Relaxed point defects in SnZn26Te27 (P3m1)

Each is one defect in a periodic cell, named by the atoms that it adds and removes. Nearby atoms may have rearranged, and its site needn't be the most stable one. Unless it was free, the lattice is the bulk crystal's, which may come from another functional.

One Te vacancy (SnTe26Zn26, charge +2), loosely relaxed in r2SCAN+rVV10:
53
Lattice="0 0 -10.6383 -6.474 -11.2133 0 -12.948 0 0" pbc="T T T"
Zn -17.209 -7.494 -10.598
Zn -12.956 -7.474 -10.593
Zn -15.064 -3.771 -10.598
Zn -6.435 -3.754 -10.622
Zn -10.729 -3.732 -10.599
Zn -8.616 -0.058 -10.596
Zn -8.608 -6.949 -10.451
Zn -4.764 -0.273 -10.447
Te -17.229 -7.471 -7.971
Te -12.96 -7.469 -7.973
Te -15.09 -3.762 -7.972
Te -10.77 -3.768 -7.969
Te -6.454 -3.747 -7.99
Te -12.899 -0.023 -7.957
Te -8.6 -0.001 -7.968
Te -8.605 -7.511 -7.94
Te -4.271 0 -7.938
Zn -15.092 -8.734 -7.063
Zn -10.827 -8.694 -7.116
Zn -6.392 -8.729 -7.084
Zn -12.928 -4.985 -7.068
Zn -8.601 -4.982 -7.092
Zn -4.302 -4.985 -7.09
Zn -10.704 -1.296 -7.079
Zn -6.459 -1.266 -7.094
Zn -2.103 -1.3 -7.084
Te -8.614 -4.972 -4.451
Te -6.478 -1.268 -4.453
Te -15.09 -8.728 -4.421
Te -10.818 -8.706 -4.449
Te -6.404 -8.698 -4.424
Te -12.934 -4.993 -4.423
Te -4.29 -4.998 -4.441
Te -10.777 -1.253 -4.438
Te -2.149 -1.304 -4.422
Zn -8.608 -9.969 -4.155
Zn -12.951 -10.017 -3.576
Zn -10.748 -6.2 -3.576
Zn -6.469 -6.183 -3.573
Zn -4.352 -2.513 -3.575
Zn -17.21 -10.002 -3.528
Zn -15.082 -6.24 -3.537
Zn -12.894 -2.515 -3.537
Zn -8.623 -2.497 -3.547
Te -17.256 -9.997 -0.868
Te -12.974 -9.949 -0.916
Te -15.09 -6.237 -0.894
Te -10.818 -6.233 -0.914
Te -6.405 -6.246 -0.917
Te -12.916 -2.494 -0.87
Te -8.594 -2.516 -0.898
Te -4.267 -2.53 -0.917
Sn -7.014 -10.909 -0.174

One Te vacancy (SnTe26Zn26, charge -2), relaxed in r2SCAN+rVV10:
53
Lattice="0 0 -10.6383 -6.474 -11.2133 0 -12.948 0 0" pbc="T T T"
Zn -6.447 -3.732 -10.618
Zn -4.156 -0.08 -10.569
Zn -8.448 -7.566 -10.544
Te -6.496 -11.201 -8.139
Te -17.226 -7.497 -8.019
Te -12.89 -7.511 -7.988
Te -15.062 -3.761 -8.015
Te -10.762 -3.721 -7.982
Te -6.443 -3.749 -7.953
Te -8.635 -0.03 -7.981
Te -8.575 -7.448 -7.891
Te -4.309 -0.057 -7.905
Zn -10.723 -8.758 -7.059
Zn -6.416 -8.821 -7.082
Zn -15.071 -8.746 -7.11
Zn -12.901 -5.004 -7.11
Zn -4.25 -5.017 -7.11
Zn -10.887 -1.185 -7.091
Zn -2.044 -1.241 -7.084
Zn -8.614 -4.967 -7.041
Zn -6.474 -1.254 -7.042
Te -6.367 -8.734 -4.457
Te -2.084 -1.331 -4.457
Te -15.041 -8.768 -4.444
Te -10.684 -8.785 -4.397
Te -12.873 -5.031 -4.443
Te -8.582 -4.99 -4.387
Te -4.263 -5.01 -4.44
Te -10.764 -1.262 -4.435
Te -6.437 -1.279 -4.386
Zn -15.036 -6.272 -3.558
Zn -8.44 -10.075 -3.471
Zn -12.87 -9.982 -3.502
Zn -10.726 -6.291 -3.507
Zn -6.415 -6.268 -3.51
Zn -8.613 -2.494 -3.499
Zn -4.244 -2.514 -3.51
Zn -17.185 -9.983 -3.438
Zn -12.886 -2.561 -3.445
Sn -8.753 -9.882 -0.943
Te -15.027 -6.283 -0.91
Te -6.391 -6.203 -0.857
Te -4.278 -2.558 -0.858
Te -8.63 -2.489 -0.853
Te -12.953 -2.336 -0.851
Te -17.433 -10.047 -0.848
Te -12.903 -10.049 -0.847
Te -10.692 -6.256 -0.848
Zn -17.181 -7.577 -0.069
Zn -14.975 -3.77 -0.064
Zn -15.205 -11.154 -0.031
Zn -12.863 -7.534 -0.023
Zn -10.866 -3.703 -0.033

One Te vacancy (SnTe26Zn26, charge +1, atomic moments summing to 0.5 μB), relaxed in r2SCAN+rVV10:
53
Lattice="0 0 -10.6383 -6.474 -11.2133 0 -12.948 0 0" pbc="T T T"
Zn -17.242 -7.49 -10.621
Zn -12.951 -7.479 -10.572
Zn -15.083 -3.749 -10.626
Zn -10.804 -3.652 -10.603
Zn -6.466 -3.734 -10.623
Zn -8.727 -0.032 -10.599
Zn -8.651 -6.904 -10.41
Zn -4.816 -0.255 -10.413
Te -12.917 -0.014 -8.074
Te -17.237 -7.479 -7.989
Te -15.083 -3.758 -7.993
Te -10.776 -3.734 -7.973
Te -6.451 -3.746 -7.985
Te -8.632 -0.013 -7.969
Te -10.75 -11.21 -7.916
Te -12.905 -7.502 -7.941
Te -8.61 -7.501 -7.912
Zn -6.405 -8.8 -7.115
Zn -15.081 -8.731 -7.104
Zn -12.921 -5 -7.106
Zn -8.611 -4.97 -7.08
Zn -4.284 -4.996 -7.095
Zn -6.469 -1.258 -7.087
Zn -2.049 -1.261 -7.12
Zn -10.808 -1.234 -7.071
Zn -10.771 -8.726 -6.964
Te -15.013 -8.734 -4.456
Te -6.39 -8.723 -4.472
Te -12.891 -5.059 -4.457
Te -2.111 -1.314 -4.477
Te -8.604 -4.985 -4.437
Te -4.277 -5.002 -4.437
Te -10.777 -1.252 -4.435
Te -6.46 -1.266 -4.441
Te -10.588 -8.839 -4.293
Zn -17.171 -9.955 -3.593
Zn -12.849 -9.985 -3.581
Zn -15.062 -6.252 -3.552
Zn -10.72 -6.306 -3.584
Zn -6.446 -6.237 -3.598
Zn -12.909 -2.577 -3.601
Zn -8.624 -2.493 -3.559
Zn -4.292 -2.501 -3.603
Zn -8.322 -10.143 -3.354
Te -17.358 -9.969 -0.946
Te -13.04 -9.951 -0.907
Te -15.097 -6.237 -0.895
Te -10.848 -6.179 -0.909
Te -6.446 -6.229 -0.919
Te -8.631 -2.493 -0.899
Te -4.299 -2.502 -0.925
Te -12.99 -2.42 -0.947
Sn -7.251 -10.774 -0.608

One Te vacancy (SnTe26Zn26, charge -3, atomic moments summing to 0.5 μB), relaxed in r2SCAN+rVV10:
53
Lattice="0 0 -10.6383 -6.474 -11.2133 0 -12.948 0 0" pbc="T T T"
Zn -10.556 -11.202 -10.621
Zn -8.505 -7.668 -10.604
Te -0.004 -0.002 -8.116
Te -17.236 -7.495 -8.028
Te -12.909 -7.501 -7.997
Te -15.07 -3.755 -8.025
Te -10.762 -3.723 -7.982
Te -6.449 -3.747 -7.967
Te -8.631 -0.032 -7.987
Te -8.6 -7.446 -7.91
Te -4.318 -0.039 -7.916
Zn -6.441 -8.813 -7.093
Zn -15.079 -8.748 -7.111
Zn -12.907 -4.996 -7.111
Zn -4.257 -5.014 -7.115
Zn -10.881 -1.187 -7.067
Zn -2.061 -1.226 -7.085
Zn -10.739 -8.749 -7.045
Zn -8.618 -4.98 -7.041
Zn -6.461 -1.247 -7.042
Te -6.395 -8.739 -4.47
Te -2.092 -1.303 -4.462
Te -15.056 -8.763 -4.444
Te -10.691 -8.779 -4.4
Te -12.884 -5.017 -4.446
Te -8.589 -4.991 -4.384
Te -4.274 -5.005 -4.446
Te -10.764 -1.263 -4.413
Te -6.437 -1.275 -4.383
Zn -15.046 -6.265 -3.566
Zn -12.868 -9.967 -3.498
Zn -10.742 -6.298 -3.5
Zn -6.417 -6.283 -3.513
Zn -8.609 -2.496 -3.489
Zn -4.231 -2.508 -3.507
Zn -17.213 -9.969 -3.435
Zn -12.911 -2.543 -3.435
Zn -8.472 -10.052 -3.345
Te -12.896 -10.033 -0.852
Te -15.05 -6.272 -0.916
Te -10.709 -6.253 -0.854
Te -6.429 -6.222 -0.868
Te -4.286 -2.529 -0.863
Te -17.407 -10.057 -0.842
Sn -8.454 -10.055 -0.809
Te -8.62 -2.492 -0.845
Te -12.929 -2.358 -0.84
Zn -15.17 -11.134 -0.06
Zn -17.212 -7.573 -0.085
Zn -14.991 -3.748 -0.082
Zn -10.863 -3.731 -0.05
Zn -12.873 -7.523 -0.038
Zn -6.429 -3.752 -0.015

One Zn vacancy (SnTe27Zn25, charge -2), loosely relaxed in r2SCAN+rVV10:
53
Lattice="0 0 -10.6383 -6.474 -11.2133 0 -12.948 0 0" pbc="T T T"
Zn -10.725 -11.137 -10.634
Zn -6.445 -3.756 -10.592
Sn -6.627 -11.109 -10.535
Te -12.942 -7.472 -8.075
Te -10.759 -11.205 -7.976
Te -8.614 -7.503 -7.995
Te -4.339 -7.491 -7.995
Te -10.78 -3.742 -8
Te -2.158 -3.712 -7.99
Te -8.624 -0.006 -8
Te -6.472 -3.738 -7.948
Te -12.939 -0.014 -7.47
Zn -15.08 -8.699 -7.148
Zn -12.951 -5.003 -7.143
Zn -8.629 -5.026 -7.093
Zn -4.289 -4.999 -7.097
Zn -6.438 -1.221 -7.084
Zn -10.807 -8.695 -7.044
Zn -10.72 -1.284 -6.99
Zn -6.46 -8.654 -6.861
Zn -2.213 -1.291 -6.855
Te -10.699 -8.755 -4.468
Te -15.064 -8.709 -4.514
Te -12.94 -5.008 -4.509
Te -8.617 -4.993 -4.439
Te -4.325 -4.98 -4.441
Te -10.735 -1.267 -4.365
Te -6.448 -1.24 -4.43
Te -6.6 -8.762 -4.293
Te -2.178 -1.117 -4.286
Zn -17.287 -9.875 -3.714
Zn -13.023 -2.499 -3.7
Zn -12.855 -9.903 -3.616
Zn -10.794 -6.311 -3.625
Zn -6.442 -6.297 -3.553
Zn -15.105 -6.226 -3.595
Zn -4.234 -2.485 -3.553
Zn -8.575 -2.513 -3.529
Te -8.895 -9.822 -1.25
Te -17.086 -9.884 -1.053
Te -12.931 -2.678 -1.031
Te -12.944 -9.969 -0.929
Te -15.127 -6.213 -0.927
Te -10.785 -6.223 -0.942
Te -6.501 -6.228 -0.873
Te -8.603 -2.505 -0.87
Te -4.334 -2.47 -0.872
Zn -12.943 -7.468 -0.081
Zn -15.063 -11.207 -0.02
Zn -8.669 -7.569 -0.014
Zn -4.325 -7.464 -0.021
Zn -10.768 -3.774 -0.02
Zn -2.178 -3.728 -0.015

One Sn vacancy (Te27Zn26, charge -2), relaxed in r2SCAN+rVV10:
53
Lattice="0 0 -10.6383 -6.474 -11.2133 0 -12.948 0 0" pbc="T T T"
Te -0.006 -0.004 -8.102
Te -12.959 -7.476 -8.008
Te -8.621 -7.484 -8.004
Te -4.338 -7.488 -8.011
Te -10.783 -3.725 -8.009
Te -6.47 -3.742 -7.997
Te -2.157 -3.719 -8.008
Te -8.647 -0.019 -8.007
Te -4.306 -0.007 -8.006
Zn -6.472 -8.835 -7.071
Zn -15.122 -8.737 -7.119
Zn -10.781 -8.726 -7.12
Zn -12.942 -4.969 -7.119
Zn -8.641 -4.997 -7.117
Zn -4.285 -5.001 -7.123
Zn -10.882 -1.197 -7.075
Zn -6.468 -1.227 -7.119
Zn -2.064 -1.194 -7.067
Te -15.123 -8.73 -4.455
Te -10.791 -8.725 -4.461
Te -12.952 -4.969 -4.456
Te -8.629 -4.986 -4.451
Te -4.319 -4.981 -4.452
Te -6.473 -1.251 -4.452
Te -6.479 -8.741 -4.425
Te -10.799 -1.241 -4.431
Te -2.141 -1.232 -4.42
Zn -12.95 -9.961 -3.561
Zn -15.096 -6.235 -3.557
Zn -10.797 -6.233 -3.561
Zn -6.468 -6.251 -3.545
Zn -8.641 -2.486 -3.547
Zn -4.29 -2.481 -3.543
Zn -17.252 -9.967 -3.43
Zn -8.647 -9.954 -3.433
Zn -12.937 -2.502 -3.43
Te -12.968 -9.976 -0.909
Te -15.121 -6.224 -0.905
Te -10.797 -6.219 -0.908
Te -6.475 -6.245 -0.891
Te -8.627 -2.494 -0.895
Te -4.299 -2.481 -0.891
Te -17.413 -10.065 -0.84
Te -8.535 -10.019 -0.842
Te -12.932 -2.334 -0.839
Zn -15.193 -11.156 -0.065
Zn -10.728 -11.142 -0.061
Zn -17.243 -7.593 -0.069
Zn -8.657 -7.558 -0.056
Zn -14.994 -3.7 -0.066
Zn -10.872 -3.701 -0.066
Zn -12.954 -7.476 -0.039
Zn -6.454 -3.744 -0.026

One interstitial Te atom (SnTe28Zn26, charge -2), loosely relaxed in r2SCAN+rVV10:
55
Lattice="0 0 -10.6383 -6.474 -11.2133 0 -12.948 0 0" pbc="T T T"
Zn -6.47 -3.641 -10.478
Sn -0.993 -0.586 -9.563
Te -11.261 -0.004 -9.142
Te -17.211 -7.583 -8.095
Te -12.851 -7.416 -8.111
Te -8.664 -7.377 -8.061
Te -10.769 -11.188 -8.038
Te -15.062 -3.758 -7.952
Te -10.69 -3.742 -7.995
Te -6.394 -3.762 -7.858
Te -8.163 -0.027 -7.918
Zn -14.948 -8.746 -7.243
Zn -10.748 -8.717 -7.12
Zn -6.534 -8.472 -7.066
Zn -4.239 -5.133 -7.146
Zn -12.85 -4.968 -7.141
Zn -8.602 -4.973 -7.059
Zn -10.406 -1.247 -7.093
Zn -6.212 -1.306 -6.899
Zn -2.504 -1.393 -6.751
Te -7.035 -10.96 -6.707
Te -14.919 -8.612 -4.629
Te -10.712 -8.741 -4.479
Te -12.867 -4.99 -4.515
Te -4.263 -4.966 -4.451
Te -10.749 -1.142 -4.514
Te -6.476 -8.394 -4.411
Te -8.61 -4.888 -4.419
Te -6.416 -1.255 -4.298
Te -2.296 -1.383 -4.106
Zn -17.17 -9.704 -3.95
Zn -12.877 -2.505 -3.655
Zn -8.481 -9.97 -3.65
Zn -15.039 -6.192 -3.576
Zn -10.714 -6.241 -3.597
Zn -12.886 -9.927 -3.517
Zn -8.672 -2.399 -3.517
Zn -6.441 -6.023 -3.408
Zn -4.411 -2.607 -3.275
Te -17.301 -9.767 -1.44
Te -10.773 -6.206 -0.969
Te -12.852 -2.581 -1.044
Te -13.111 -9.999 -0.905
Te -8.647 -9.853 -0.935
Te -15.068 -6.207 -0.937
Te -8.601 -2.476 -0.879
Te -6.435 -6.093 -0.795
Te -4.286 -2.468 -0.69
Zn -17.225 -7.537 -0.17
Zn -10.848 -11.062 -0.111
Zn -12.903 -7.507 -0.119
Zn -8.617 -7.398 -0.073
Zn -14.97 -3.742 -0.027
Zn -10.749 -3.729 -0.016
Zn -9.088 -0.021 -0.023

One interstitial Te atom (SnTe28Zn26, charge -1, atomic moments summing to 0.6 μB), loosely relaxed in r2SCAN+rVV10:
55
Lattice="0 0 -10.6383 -6.474 -11.2133 0 -12.948 0 0" pbc="T T T"
Zn -6.463 -3.646 -10.506
Sn -1.091 -0.688 -9.771
Te -17.902 -11.162 -9.332
Te -12.889 -7.421 -8.092
Te -10.768 -11.156 -7.999
Te -17.257 -7.551 -8.044
Te -8.641 -7.401 -8.007
Te -15.091 -3.79 -7.957
Te -10.729 -3.733 -7.994
Te -14.794 -11.207 -7.936
Te -6.413 -3.734 -7.881
Zn -15.004 -8.703 -7.203
Zn -10.777 -8.673 -7.106
Zn -4.28 -5.099 -7.097
Zn -12.878 -4.976 -7.121
Zn -8.603 -4.953 -7.053
Zn -10.589 -1.23 -7.136
Zn -6.536 -8.549 -6.989
Zn -6.291 -1.256 -6.968
Zn -2.393 -1.361 -6.893
Te -6.738 -11.122 -6.753
Te -14.963 -8.63 -4.594
Te -10.733 -8.698 -4.468
Te -12.896 -4.979 -4.499
Te -10.69 -1.223 -4.473
Te -4.278 -4.97 -4.422
Te -8.592 -4.918 -4.408
Te -6.462 -8.501 -4.338
Te -6.423 -1.238 -4.347
Te -2.286 -1.314 -4.219
Zn -17.163 -9.837 -3.889
Zn -12.905 -2.468 -3.7
Zn -12.894 -9.928 -3.557
Zn -8.549 -9.947 -3.582
Zn -15.055 -6.201 -3.564
Zn -10.731 -6.203 -3.579
Zn -8.604 -2.444 -3.476
Zn -6.439 -6.08 -3.413
Zn -4.381 -2.56 -3.346
Te -17.123 -9.782 -1.339
Te -12.913 -2.651 -1.078
Te -12.981 -9.949 -0.922
Te -8.646 -9.816 -0.931
Te -15.078 -6.241 -0.925
Te -10.748 -6.179 -0.943
Te -6.425 -6.11 -0.794
Te -8.595 -2.436 -0.839
Te -4.285 -2.459 -0.741
Zn -10.792 -11.087 -0.062
Zn -17.231 -7.512 -0.093
Zn -12.884 -7.458 -0.093
Zn -15.24 -11.129 -0.016
Zn -8.6 -7.367 -0.015
Zn -15.036 -3.8 -0.022
Zn -10.756 -3.695 -0.012

One interstitial Zn atom (SnTe27Zn27, charge +2), loosely relaxed in r2SCAN+rVV10:
55
Lattice="0 0 -10.6383 -6.474 -11.2133 0 -12.948 0 0" pbc="T T T"
Zn -8.675 -7.459 -10.608
Zn -12.858 -7.403 -10.618
Zn -4.326 -7.37 -10.608
Zn -6.537 -3.81 -10.581
Zn -10.794 -3.734 -10.601
Zn -8.478 -0.094 -10.614
Sn -19.237 -10.983 -10.509
Zn -2.185 -3.535 -10.533
Zn -4.192 -0.156 -10.518
Te -8.652 -7.49 -7.983
Te -4.391 -7.53 -7.989
Te -12.919 -7.449 -8.022
Te -10.808 -3.759 -7.981
Te -6.517 -3.771 -7.961
Te -8.698 -0.043 -7.995
Te -2.219 -3.785 -7.936
Te -4.395 -0.027 -7.928
Te -0.162 -0.106 -7.657
Zn -15.086 -8.714 -7.403
Zn -10.787 -8.731 -7.115
Zn -12.96 -4.968 -7.103
Zn -8.66 -5.008 -7.088
Zn -4.375 -5.039 -7.1
Zn -10.832 -1.307 -7.054
Zn -6.546 -1.289 -7.086
Zn -6.545 -8.755 -7.039
Zn -2.348 -1.358 -6.939
Te -15.05 -8.681 -4.668
Te -10.779 -8.698 -4.473
Te -12.937 -4.966 -4.457
Te -6.51 -8.72 -4.412
Te -8.642 -4.991 -4.448
Te -4.378 -5.003 -4.446
Te -10.795 -1.281 -4.428
Te -6.519 -1.29 -4.437
Te -2.244 -1.294 -4.333
Zn -17.24 -9.962 -3.794
Zn -12.86 -10.03 -3.648
Zn -8.662 -9.994 -3.581
Zn -10.781 -6.218 -3.57
Zn -15.124 -6.126 -3.636
Zn -12.977 -2.481 -3.566
Zn -6.512 -6.238 -3.525
Zn -8.651 -2.528 -3.52
Zn -4.386 -2.538 -3.502
Zn -14.684 -8.475 -2.043
Te -16.744 -9.711 -1.17
Te -12.807 -9.98 -0.888
Te -8.787 -9.932 -0.921
Te -6.512 -6.267 -0.888
Te -10.774 -6.185 -0.931
Te -15.085 -6.087 -0.873
Te -4.399 -2.554 -0.861
Te -12.957 -2.515 -0.899
Te -8.643 -2.531 -0.886

One interstitial Zn atom (SnTe27Zn27, charge +1, atomic moments summing to 0.6 μB), relaxed in r2SCAN+rVV10:
55
Lattice="0 0 -10.6383 -6.474 -11.2133 0 -12.948 0 0" pbc="T T T"
Zn -8.701 -7.474 -10.62
Zn -6.545 -3.807 -10.58
Zn -10.817 -3.741 -10.61
Sn -19.157 -10.919 -10.517
Zn -2.206 -3.526 -10.483
Zn -4.194 -0.181 -10.459
Te -12.95 -7.471 -8.09
Te -8.675 -7.507 -7.988
Te -4.419 -7.521 -8.047
Te -10.822 -3.777 -7.983
Te -6.519 -3.773 -7.954
Te -8.697 -0.078 -8.044
Te -2.214 -3.759 -7.886
Te -4.356 -0.047 -7.868
Te -0.144 -0.106 -7.646
Zn -15.134 -8.746 -7.453
Zn -10.832 -8.73 -7.113
Zn -12.973 -5.012 -7.104
Zn -8.667 -5.025 -7.101
Zn -4.37 -5.049 -7.092
Zn -6.541 -1.284 -7.073
Zn -6.545 -8.753 -7.038
Zn -10.822 -1.318 -7.05
Zn -2.306 -1.348 -6.855
Te -15.095 -8.693 -4.802
Te -10.814 -8.702 -4.469
Te -12.954 -4.979 -4.452
Te -8.656 -4.997 -4.461
Te -6.516 -8.715 -4.406
Te -4.358 -5.01 -4.433
Te -10.8 -1.281 -4.419
Te -6.514 -1.26 -4.422
Te -2.226 -1.287 -4.263
Zn -17.215 -9.94 -3.81
Zn -12.934 -9.973 -3.603
Zn -8.683 -9.968 -3.558
Zn -15.111 -6.2 -3.593
Zn -10.797 -6.223 -3.568
Zn -6.515 -6.223 -3.539
Zn -12.962 -2.505 -3.511
Zn -8.642 -2.529 -3.547
Zn -4.391 -2.538 -3.49
Zn -14.507 -8.382 -2.101
Te -16.64 -9.649 -1.229
Te -8.769 -9.951 -0.9
Te -6.541 -6.265 -0.898
Te -10.804 -6.197 -0.935
Te -12.966 -2.476 -0.853
Te -8.66 -2.55 -0.908
Te -12.734 -10.073 -0.837
Te -15.115 -5.984 -0.833
Te -4.403 -2.554 -0.839
Zn -12.925 -7.451 -0.077
Zn -4.314 -7.338 -0.028
Zn -8.45 -0.102 -0.023

One interstitial Sn atom (Sn2Te27Zn26, charge +4), loosely relaxed in r2SCAN+rVV10:
55
Lattice="0 0 -10.6383 -6.474 -11.2133 0 -12.948 0 0" pbc="T T T"
Sn -19.407 -11.21 -10.624
Zn -8.536 -7.433 -10.597
Zn -4.392 -7.401 -10.59
Zn -10.716 -3.701 -10.598
Zn -2.261 -3.695 -10.595
Zn -8.619 -0.079 -10.594
Zn -4.314 -0.104 -10.594
Zn -12.918 -7.48 -10.435
Te -6.481 -3.735 -8.065
Te -8.639 -7.467 -8
Te -4.317 -7.461 -7.994
Te -10.788 -3.739 -7.998
Te -2.169 -3.748 -8.001
Te -8.63 -0.002 -7.994
Te -4.328 -0.001 -7.997
Te -6.479 -11.209 -7.859
Te -12.951 -7.476 -7.878
Zn -15.133 -8.737 -7.169
Zn -10.762 -8.736 -7.157
Zn -12.946 -4.952 -7.166
Zn -8.606 -4.968 -7.184
Zn -4.346 -4.963 -7.179
Zn -6.473 -1.276 -7.179
Zn -6.475 -8.622 -7.108
Zn -10.71 -1.291 -7.093
Zn -2.238 -1.294 -7.117
Te -10.741 -8.761 -4.484
Te -15.166 -8.743 -4.502
Te -6.478 -8.7 -4.475
Te -12.953 -4.908 -4.493
Te -8.543 -4.927 -4.541
Te -4.415 -4.925 -4.537
Te -6.486 -1.35 -4.537
Te -2.185 -1.251 -4.483
Te -10.778 -1.247 -4.462
Zn -15.299 -6.103 -3.655
Zn -12.94 -10.198 -3.638
Zn -17.324 -9.991 -3.629
Zn -8.559 -10.008 -3.63
Zn -6.473 -6.225 -3.57
Zn -10.585 -6.115 -3.632
Zn -8.636 -2.492 -3.564
Zn -4.323 -2.489 -3.572
Zn -12.958 -2.403 -3.638
Sn -12.952 -7.471 -2.71
Te -12.97 -2.612 -0.956
Te -12.939 -10.027 -0.868
Te -17.167 -9.89 -0.948
Te -8.717 -9.927 -0.948
Te -15.151 -6.196 -0.879
Te -10.723 -6.203 -0.868
Te -6.477 -6.204 -0.945
Te -8.635 -2.49 -0.944
Te -4.346 -2.507 -0.946
Zn -6.489 -3.731 -0.032

One interstitial Sn atom (Sn2Te27Zn26, charge +2), loosely relaxed in r2SCAN+rVV10:
55
Lattice="0 0 -10.6383 -6.474 -11.2133 0 -12.948 0 0" pbc="T T T"
Zn -6.462 -3.752 -10.594
Sn -6.517 -11.131 -10.148
Te -17.255 -7.487 -8.056
Te -12.946 -7.467 -8.129
Te -8.621 -7.497 -8.073
Te -4.321 -0.003 -8.07
Te -15.113 -3.768 -8.036
Te -10.781 -3.768 -8.03
Te -6.472 -3.749 -7.988
Te -8.621 -0.004 -8.042
Zn -10.807 -8.712 -7.258
Zn -15.069 -8.712 -7.241
Zn -12.944 -5.011 -7.201
Zn -8.616 -5.013 -7.162
Zn -4.321 -5.001 -7.151
Zn -6.462 -1.255 -7.162
Te -12.935 -0.052 -7.244
Zn -6.457 -8.634 -7.124
Zn -10.643 -1.343 -7.075
Zn -2.283 -1.333 -7.109
Te -14.984 -8.653 -4.601
Te -10.911 -8.636 -4.624
Te -12.947 -5.07 -4.561
Te -6.465 -8.56 -4.45
Te -8.63 -4.98 -4.51
Te -4.313 -4.986 -4.5
Te -6.477 -1.244 -4.508
Te -10.669 -1.323 -4.403
Te -2.303 -1.312 -4.44
Zn -17.054 -9.871 -3.777
Zn -8.817 -9.84 -3.843
Zn -12.956 -2.668 -3.711
Zn -12.931 -9.998 -3.595
Zn -15.126 -6.211 -3.593
Zn -10.756 -6.201 -3.595
Zn -6.478 -6.08 -3.502
Zn -8.508 -2.56 -3.498
Zn -4.44 -2.557 -3.501
Sn -6.507 -11.152 -2.642
Te -8.908 -9.804 -1.107
Te -12.963 -9.958 -0.971
Te -17.031 -9.872 -1.041
Te -15.103 -6.227 -0.974
Te -10.805 -6.229 -0.972
Te -12.928 -2.683 -0.95
Te -6.465 -6.204 -0.897
Te -8.593 -2.53 -0.89
Te -4.345 -2.518 -0.896
Zn -12.951 -7.472 -0.105
Zn -8.641 -7.385 -0.07
Zn -4.3 -7.409 -0.053
Zn -4.395 -0.039 -0.072
Zn -10.707 -3.8 -0.022
Zn -2.218 -3.78 -0.031
Zn -8.531 -0.065 -0.033

One interstitial Sn atom (Sn2Te27Zn26, charge +1, atomic moments summing to 0.6 μB), loosely relaxed in r2SCAN+rVV10:
55
Lattice="0 0 -10.6383 -6.474 -11.2133 0 -12.948 0 0" pbc="T T T"
Zn -8.483 -0.144 -10.626
Sn -6.526 -9.591 -10.104
Te -12.946 -7.494 -8.145
Te -17.242 -7.501 -8.019
Te -8.637 -7.498 -8.016
Te -15.119 -3.789 -8.044
Te -10.775 -3.797 -8.029
Te -6.474 -3.776 -8.026
Te -8.614 -0.05 -8.021
Te -4.338 -0.041 -8.03
Te -12.951 -0.113 -7.788
Zn -15.048 -8.747 -7.231
Zn -10.827 -8.741 -7.223
Zn -12.948 -5.036 -7.208
Zn -8.62 -5.009 -7.126
Zn -4.316 -5.01 -7.139
Zn -10.71 -1.342 -7.115
Zn -6.468 -1.297 -7.121
Zn -2.237 -1.334 -7.121
Zn -6.455 -8.755 -7.048
Te -15.035 -8.722 -4.605
Te -10.845 -8.732 -4.597
Te -12.947 -5.091 -4.578
Te -8.635 -4.999 -4.493
Te -4.309 -5.007 -4.498
Te -10.777 -1.32 -4.48
Te -6.476 -1.287 -4.485
Te -2.186 -1.328 -4.484
Te -6.47 -8.678 -4.439
Zn -17.163 -9.963 -3.785
Zn -8.699 -9.979 -3.768
Zn -12.94 -10.015 -3.627
Zn -15.11 -6.266 -3.64
Zn -10.775 -6.269 -3.641
Zn -6.472 -6.178 -3.597
Zn -12.944 -2.676 -3.63
Zn -8.603 -2.526 -3.582
Zn -4.344 -2.533 -3.58
Sn -19.397 -11.204 -1.891
Te -16.777 -9.838 -1.112
Te -9.141 -9.759 -1.111
Te -12.962 -10.011 -0.978
Te -15.092 -6.217 -0.998
Te -10.844 -6.189 -0.993
Te -6.48 -6.235 -0.957
Te -12.922 -2.702 -0.945
Te -8.599 -2.562 -0.942
Te -4.327 -2.54 -0.94
Zn -12.955 -7.512 -0.13
Zn -17.219 -7.402 -0.044
Zn -8.709 -7.341 -0.035
Zn -10.718 -3.772 -0.01
Zn -6.457 -3.77 -0.016
Zn -2.198 -3.771 -0.033
Zn -4.434 -0.109 -0.005

Zn in place of one Te atom (SnTe26Zn27, charge +2), relaxed in r2SCAN+rVV10:
54
Lattice="0 0 -10.6383 -6.474 -11.2133 0 -12.948 0 0" pbc="T T T"
Sn -6.834 -10.92 -10.635
Zn -17.191 -7.48 -10.588
Zn -12.952 -7.464 -10.6
Zn -15.058 -3.753 -10.596
Zn -6.429 -3.757 -10.604
Zn -10.724 -3.732 -10.604
Zn -4.627 -0.177 -10.562
Zn -8.599 -0.077 -10.585
Zn -8.585 -6.974 -10.451
Te -17.23 -7.492 -7.954
Te -12.957 -7.462 -7.985
Te -15.072 -3.763 -7.969
Te -10.74 -3.788 -7.974
Te -6.424 -3.76 -7.98
Te -8.558 -0.014 -7.964
Te -4.235 -0.002 -8.008
Te -8.58 -7.536 -7.946
Te -12.84 -0.06 -7.808
Zn -10.816 -8.71 -7.185
Zn -15.077 -8.742 -7.073
Zn -12.907 -4.983 -7.065
Zn -8.573 -5.001 -7.095
Zn -4.275 -5.002 -7.087
Zn -6.41 -1.272 -7.105
Zn -2.112 -1.304 -7.072
Zn -6.392 -8.743 -7.024
Zn -10.633 -1.333 -7.041
Te -10.854 -8.695 -4.535
Te -8.603 -4.988 -4.452
Te -6.45 -1.262 -4.459
Te -15.102 -8.727 -4.431
Te -6.47 -8.736 -4.364
Te -12.931 -4.985 -4.42
Te -4.292 -5.005 -4.441
Te -10.745 -1.272 -4.41
Te -2.151 -1.305 -4.427
Zn -8.697 -9.982 -3.888
Zn -17.227 -10.001 -3.555
Zn -12.954 -10 -3.585
Zn -10.751 -6.218 -3.593
Zn -6.458 -6.209 -3.572
Zn -4.332 -2.526 -3.568
Zn -15.084 -6.239 -3.547
Zn -12.898 -2.504 -3.548
Zn -8.584 -2.511 -3.539
Zn -9.359 -10.111 -1.447
Te -17.181 -9.972 -0.883
Te -12.995 -9.937 -0.924
Te -15.079 -6.218 -0.897
Te -10.795 -6.249 -0.923
Te -6.39 -6.247 -0.915
Te -12.91 -2.48 -0.869
Te -8.576 -2.527 -0.89
Te -4.27 -2.533 -0.914
